Relaxed structures: Ge/Si0.71875Ge0.28125 on Si0.90625Sn0.09375(001)

Each layer is strained to the substrate's lattice, and an alloy is one quasirandom cell.

Bulk Ge, strained in its (001) plane (Ge), relaxed in r2SCAN+rVV10:
{"group": "I4_1/amd", "origin": 2, "cell": {"a": 3.914, "c": 5.737}, "sites": [["Ge", "4a", 0, 0.25, 0.875]]}

Bulk Si0.71875Ge0.28125, strained in its (001) plane (9 Ge and 23 Si atoms), relaxed in r2SCAN+rVV10:
32
Lattice="7.8277 0 0 0 7.8277 0 0 0 10.8976" pbc="T T T"
Ge 3.906 0.004 0.693
Si 0.014 3.934 0.711
Si 3.898 3.911 0.69
Si 0.006 7.807 0.714
Si 5.891 0.02 2.049
Si 1.959 3.917 2.048
Si 5.868 3.893 2.017
Si 1.935 7.824 2.081
Si 1.953 1.972 3.396
Si 5.875 1.964 3.393
Si 1.957 5.855 3.402
Ge 5.871 5.864 3.399
Si 0.004 1.986 4.737
Si 3.91 1.982 4.731
Si 0.028 5.842 4.758
Si 3.886 5.846 4.751
Ge 0.038 0.004 6.105
Ge 3.876 -0.001 6.098
Si 3.927 3.914 6.098
Si 7.815 3.911 6.104
Si 5.871 3.919 7.44
Si 1.962 0 7.534
Ge 1.958 3.914 7.486
Ge 5.867 7.823 7.486
Si 1.978 1.944 8.859
Ge 5.848 1.994 8.858
Ge 5.874 5.833 8.881
Si 1.955 5.883 8.882
Ge 0.03 1.96 10.248
Si 3.884 1.985 10.227
Si 3.889 5.844 10.233
Si 0.025 5.867 10.254

A superlattice of the two layers (59 Ge and 37 Si atoms), relaxed in r2SCAN:
96
Lattice="7.8277 0 0 0 7.8277 0 0 0 33.5559" pbc="T T T"
Ge 0.001 0.005 0.681
Ge 3.912 0.008 0.684
Ge 0.003 3.908 0.691
Ge 3.91 3.906 0.683
Ge 1.956 0.008 2.129
Ge 5.871 0.001 2.124
Ge 1.959 3.906 2.133
Ge 5.869 3.912 2.126
Ge 1.957 1.956 3.575
Ge 5.871 1.956 3.565
Ge 1.958 5.871 3.56
Ge 5.87 5.871 3.562
Ge 3.916 1.956 5.006
Ge 7.825 1.957 5.007
Ge 0 5.871 5
Ge 3.913 5.871 5.001
Ge -0.001 3.915 6.443
Ge 3.914 3.915 6.442
Ge -0.001 7.826 6.443
Ge 3.914 7.826 6.442
Ge 1.958 0 7.881
Ge 1.957 3.914 7.881
Ge 5.87 3.915 7.882
Ge 5.87 7.827 7.881
Ge 1.958 1.956 9.32
Ge 5.87 1.956 9.32
Ge 1.958 5.871 9.32
Ge 5.87 5.871 9.32
Ge 0 1.955 10.757
Ge 3.914 1.957 10.762
Ge 0 5.873 10.756
Ge 3.914 5.87 10.76
Ge 3.915 3.915 12.202
Ge 7.827 3.915 12.189
Ge 0 7.826 12.198
Ge 3.914 7.826 12.2
Ge 5.871 -0.001 13.64
Ge 1.95 3.917 13.631
Ge 5.878 3.914 13.635
Ge 1.956 7.824 13.638
Ge 1.951 1.96 15.065
Ge 5.877 1.958 15.074
Ge 1.951 5.868 15.078
Ge 5.877 5.869 15.076
Ge 0.005 1.954 16.521
Ge 3.909 1.981 16.497
Ge 3.915 5.846 16.508
Ge 7.826 5.874 16.533
Si 0.005 0.006 17.919
Ge 3.909 0.005 17.921
Si 0 3.908 17.904
Si 3.914 3.908 17.906
Si 1.955 3.911 19.237
Si 5.873 3.887 19.234
Si 1.931 0.002 19.289
Si 5.897 0.026 19.264
Si 1.953 1.976 20.603
Si 5.876 1.964 20.614
Si 1.95 5.851 20.599
Ge 5.878 5.864 20.609
Si 3.908 1.983 21.943
Si 0.007 1.988 21.951
Si 0.031 5.841 21.97
Si 3.883 5.844 21.951
Ge 0.041 0.004 23.318
Si 3.926 3.917 23.306
Si 7.817 3.911 23.317
Ge 3.873 7.825 23.307
Si 5.87 3.921 24.649
Ge 1.959 3.915 24.7
Si 1.963 7.827 24.75
Ge 5.866 7.822 24.7
Si 1.979 1.945 26.074
Ge 5.847 1.998 26.072
Ge 5.874 5.83 26.097
Si 1.955 5.882 26.098
Si 3.883 1.988 27.443
Si 3.888 5.841 27.45
Ge 0.031 1.963 27.464
Si 0.027 5.864 27.471
Ge 3.906 0.003 28.801
Si 0.018 3.936 28.833
Si 3.894 3.912 28.811
Si 0.006 7.806 28.823
Si 5.867 3.894 30.132
Si 5.891 0.019 30.157
Si 1.959 3.918 30.182
Si 1.935 7.823 30.187
Si 1.952 1.957 31.516
Si 5.875 1.962 31.501
Si 1.958 5.87 31.527
Ge 5.869 5.865 31.514
Si 3.916 1.956 32.84
Si 7.825 1.962 32.849
Si 0.022 5.866 32.875
Si 3.891 5.872 32.876
